Relaxed point defects in MgGeN2 (Pna21)

Each is one defect in a periodic cell, named by the atoms that it adds and removes. Nearby atoms may have rearranged, and its site needn't be the most stable one. Unless it was free, the lattice is the bulk crystal's, which may come from another functional.

Ge in place of one Mg atom (Ge41Mg39N80, charge +2), relaxed in r2SCAN:
160
Lattice="0 13.2137 0 5.4975 6.6068 -10.3415 -10.995 6.6068 -5.1707" pbc="T T T"
N -2.408 12.485 -13.611
N -4.939 14.162 -13.582
N -5.143 17.221 -13.609
N -2.417 19.1 -13.616
N -5.156 23.857 -13.609
N -2.192 15.57 -13.448
N -4.957 20.765 -13.448
N -2.211 22.183 -13.438
Mg -3.206 10.711 -12.912
Mg -5.966 12.385 -12.905
Mg -0.447 12.4 -12.922
Ge -3.108 14.042 -12.906
Ge -5.935 15.712 -12.903
Ge -0.386 15.688 -12.894
Mg -3.19 17.33 -12.922
Mg -5.954 19.011 -12.93
Mg -0.467 19.011 -12.939
Ge -3.159 20.65 -12.901
Ge -5.906 22.291 -12.899
Ge -0.416 22.299 -12.899
N -3.11 13.931 -11.053
N -5.815 15.77 -11.052
N -0.343 9.205 -11.031
N 2.441 13.931 -11.023
N -0.312 15.809 -11.025
N -3.082 20.532 -11.033
N 2.397 20.558 -11.026
N -5.826 22.413 -11.032
N 2.204 10.85 -10.851
N -0.536 18.883 -10.852
N -3.29 10.853 -10.842
N -6.031 12.287 -10.843
N -0.541 12.287 -10.842
N -3.277 17.447 -10.848
N 2.246 17.49 -10.847
N -6.031 18.866 -10.845
Mg 3.179 9.101 -10.351
Mg -5.024 20.634 -10.354
Mg -2.287 9.092 -10.345
Ge -5.086 10.744 -10.307
Ge 0.402 10.745 -10.307
Ge -7.835 12.388 -10.304
Ge -2.341 12.383 -10.313
Ge 3.153 12.372 -10.304
Mg -5.028 14.024 -10.3
Mg 0.486 14.032 -10.339
Mg -7.774 15.697 -10.343
Mg -2.268 15.7 -10.344
Mg 3.212 15.717 -10.341
Ge -5.072 17.337 -10.321
Ge 0.424 17.365 -10.309
Ge -7.827 18.986 -10.311
Ge -2.335 18.989 -10.312
Ge 3.13 19.04 -10.287
Mg 0.441 20.647 -10.347
Mg -7.769 22.309 -10.344
N -5.161 17.221 -8.455
N 3.103 5.909 -8.429
N -5.167 10.626 -8.44
N 0.339 10.627 -8.439
N -7.908 12.5 -8.437
N -2.417 12.507 -8.448
N 3.098 12.496 -8.438
N 0.352 17.237 -8.442
N -7.903 19.106 -8.425
N -2.405 19.103 -8.443
N -4.947 7.543 -8.269
N 0.541 7.548 -8.26
N -2.204 8.972 -8.26
N 3.287 8.973 -8.274
N -7.702 15.573 -8.26
N -2.198 15.579 -8.26
N 3.295 15.586 -8.259
N -7.703 8.957 -8.23
N -4.951 14.155 -8.237
N 0.552 14.154 -8.248
Mg -8.697 10.728 -7.768
Mg -3.211 10.728 -7.766
Mg 2.276 10.736 -7.754
Mg -5.961 12.398 -7.754
Mg -0.469 12.399 -7.768
Mg -8.703 17.323 -7.78
Mg -3.21 17.332 -7.768
Mg -5.944 19.003 -7.781
Mg -0.463 19.003 -7.753
Ge -8.674 20.651 -7.776
Ge -3.149 7.438 -7.729
Ge 2.326 7.446 -7.712
Ge -5.887 9.07 -7.726
Ge -0.41 9.082 -7.721
Ge -8.656 14.045 -7.723
Ge 2.352 14.048 -7.725
Ge -3.15 14.051 -7.714
Ge -5.908 15.686 -7.719
Ge -0.401 15.691 -7.725
Mg 2.289 17.336 -7.749
N -3.074 7.323 -5.859
N -5.831 9.185 -5.857
N -0.331 9.195 -5.852
N -8.598 13.923 -5.854
N 2.428 13.929 -5.851
N -5.841 15.815 -5.853
N -0.339 15.806 -5.851
N -8.729 7.309 -5.819
N 2.411 7.326 -5.849
N -3.082 13.934 -5.845
N 2.215 4.242 -5.657
N -0.533 5.662 -5.657
N -8.78 10.831 -5.68
N 2.216 10.848 -5.663
N -3.291 10.852 -5.675
N -6.046 12.269 -5.673
N -0.543 12.27 -5.675
N -8.779 17.461 -5.688
N -3.301 17.468 -5.678
N -6.057 18.914 -5.688
Ge -10.507 7.425 -5.154
Mg -5.007 7.429 -5.172
Mg 0.462 7.425 -5.164
Mg -7.756 9.111 -5.184
Mg -2.28 9.098 -5.181
Mg -10.551 14.027 -5.197
Mg -5.035 14.032 -5.185
Mg 0.467 14.023 -5.227
Mg -7.78 15.686 -5.178
Mg -2.29 15.712 -5.179
Ge 0.415 4.13 -5.132
Ge -2.336 5.778 -5.139
Ge -10.548 10.731 -5.12
Ge -5.086 10.742 -5.142
Ge 0.412 10.741 -5.143
Ge -7.839 12.385 -5.139
Ge -2.341 12.382 -5.141
Ge -10.546 17.354 -5.118
Ge -5.095 17.36 -5.143
Ge -7.826 18.955 -5.123
N -5.168 4.027 -3.276
N -2.409 5.892 -3.27
N -5.161 10.63 -3.273
N 0.342 10.633 -3.267
N -2.409 12.505 -3.263
N 0.344 3.993 -3.244
N -4.947 7.545 -3.086
N 0.534 7.547 -3.066
N -2.207 8.978 -3.087
N 0.539 14.133 -3.125
N -4.96 14.161 -3.096
N -2.206 15.583 -3.066
Ge -0.407 2.433 -2.602
Mg -3.223 4.131 -2.598
Mg -0.466 5.778 -2.603
Ge -3.147 7.44 -2.554
Ge -0.413 9.091 -2.562
Mg -3.214 10.731 -2.6
Mg -0.465 12.398 -2.639
Ge -3.173 14.045 -2.558
N -0.344 9.254 -0.687
N -0.27 2.44 -0.65
N -0.545 5.597 -0.515
N -0.466 12.425 -0.466

Mg in place of one Ge atom (Ge39Mg41N80, charge -2), relaxed in r2SCAN:
160
Lattice="0 13.2137 0 5.4975 6.6068 -10.3415 -10.995 6.6068 -5.1707" pbc="T T T"
N -2.406 12.499 -13.604
N -2.384 19.125 -13.607
N -5.163 23.842 -13.603
N -5.163 17.24 -13.468
N -4.965 14.141 -13.397
N -2.204 15.57 -13.419
N -4.949 20.769 -13.416
N -2.205 22.199 -13.422
Mg -3.236 17.345 -12.968
Mg -5.968 18.986 -12.963
Mg -3.217 10.732 -12.932
Mg -5.97 12.402 -12.929
Mg -0.46 12.404 -12.927
Ge -3.168 14.048 -12.891
Ge -5.891 15.72 -12.86
Ge -0.414 15.684 -12.895
Mg -0.456 19.01 -12.937
Ge -3.149 20.65 -12.896
Ge -5.908 22.291 -12.893
Ge -0.407 22.303 -12.891
N -0.346 9.205 -11.02
N -3.09 13.926 -11.015
N 2.332 13.959 -11.018
N -5.857 15.77 -10.964
N -0.354 15.812 -11.023
N -3.085 20.543 -11.019
N 2.383 20.534 -11.019
N -5.843 22.412 -11.02
N -3.299 10.849 -10.841
N 2.201 10.863 -10.834
N -6.049 12.267 -10.842
N -0.555 12.273 -10.838
N -3.289 17.46 -10.836
N 2.209 17.456 -10.842
N -6.048 18.893 -10.834
N -0.54 18.887 -10.844
Mg -2.3 15.71 -10.358
Mg 3.212 15.689 -10.35
Mg -5.038 20.635 -10.355
Mg -2.288 9.099 -10.345
Mg 3.251 9.102 -10.336
Ge -5.097 10.743 -10.301
Ge 0.418 10.748 -10.306
Ge -7.847 12.378 -10.3
Ge -2.348 12.38 -10.303
Ge 3.174 12.425 -10.328
Mg -5.04 14.018 -10.338
Mg 0.429 14.038 -10.334
Mg -7.796 15.693 -10.338
Ge -5.101 17.344 -10.332
Ge 0.408 17.353 -10.315
Ge -7.841 18.991 -10.306
Ge -2.342 18.988 -10.315
Ge 3.156 18.999 -10.312
Mg 0.456 20.644 -10.344
Mg -7.791 22.31 -10.34
N 3.078 5.89 -8.44
N -5.16 10.628 -8.432
N 0.336 10.628 -8.432
N -7.906 12.498 -8.438
N -2.412 12.496 -8.432
N 3.058 12.51 -8.44
N -5.16 17.239 -8.446
N 0.334 17.236 -8.444
N -7.91 19.1 -8.434
N -2.408 19.113 -8.441
N -4.954 7.549 -8.262
N 0.532 7.546 -8.255
N -7.699 8.96 -8.266
N -2.208 8.976 -8.257
N -4.956 14.151 -8.25
N -2.215 15.582 -8.266
N 3.286 15.583 -8.257
N 3.288 8.963 -8.234
N 0.529 14.162 -8.249
N -7.709 15.582 -8.25
Mg 2.301 10.727 -7.773
Mg -0.462 12.398 -7.759
Mg -8.714 17.333 -7.756
Mg -3.22 17.341 -7.777
Mg 2.28 17.334 -7.763
Mg -5.964 19.006 -7.771
Mg -0.466 19.006 -7.76
Ge -3.16 7.442 -7.724
Ge 2.337 7.443 -7.722
Ge -5.91 9.079 -7.715
Ge -0.409 9.082 -7.72
Mg -8.716 10.722 -7.707
Mg -3.215 10.726 -7.749
Mg -5.967 12.398 -7.735
Ge -8.652 14.041 -7.709
Ge -3.159 14.048 -7.723
Ge 2.335 14.045 -7.722
Ge -5.907 15.694 -7.731
Ge -0.419 15.694 -7.725
Ge -8.666 20.651 -7.725
N -8.576 7.321 -5.852
N -3.081 7.325 -5.856
N 2.398 7.312 -5.852
N -5.799 9.188 -5.85
N -3.067 13.937 -5.856
N 2.407 13.934 -5.852
N -5.826 15.812 -5.856
N -0.339 15.811 -5.861
N -0.338 9.193 -5.849
N -8.555 13.936 -5.846
N 2.2 4.242 -5.68
N -0.543 5.665 -5.678
N -8.629 10.846 -5.694
N -3.274 10.848 -5.664
N 2.203 10.85 -5.673
N -5.966 12.315 -5.651
N -0.541 12.272 -5.677
N -8.785 17.458 -5.667
N -3.288 17.465 -5.688
N -6.036 18.883 -5.676
Mg -10.535 7.44 -5.157
Mg -5.027 7.42 -5.174
Mg 0.46 7.416 -5.17
Mg -7.775 9.115 -5.175
Mg -2.283 9.093 -5.166
Ge -7.802 12.353 -5.153
Mg -10.523 14.01 -5.173
Mg 0.461 14.035 -5.189
Mg -5.009 14.053 -5.164
Mg -7.774 15.701 -5.172
Mg -2.279 15.713 -5.181
Ge 0.406 4.134 -5.116
Ge -2.337 5.778 -5.135
Mg -10.573 10.747 -5.142
Ge 0.409 10.743 -5.134
Ge -5.08 10.752 -5.137
Ge -2.334 12.387 -5.133
Ge -10.587 17.35 -5.134
Ge -5.08 17.356 -5.137
Ge -7.835 18.994 -5.135
N -5.149 4.028 -3.265
N 0.329 4.006 -3.261
N -2.418 5.896 -3.272
N -5.151 10.622 -3.264
N 0.331 10.626 -3.263
N -2.411 12.503 -3.263
N -4.959 7.549 -3.096
N 0.552 7.551 -3.098
N -2.204 8.968 -3.083
N 0.554 14.137 -3.135
N -4.955 14.165 -3.08
N -2.22 15.575 -3.124
Mg -3.192 4.117 -2.572
Mg -3.206 10.726 -2.586
Mg -0.458 12.413 -2.583
Ge -0.419 2.439 -2.513
Mg -0.468 5.786 -2.541
Ge -3.166 7.439 -2.538
Ge -0.406 9.069 -2.544
Ge -3.155 14.061 -2.547
N -0.389 2.468 -0.715
N -0.331 9.198 -0.676
N -0.603 5.797 -0.528
N -0.541 12.27 -0.496
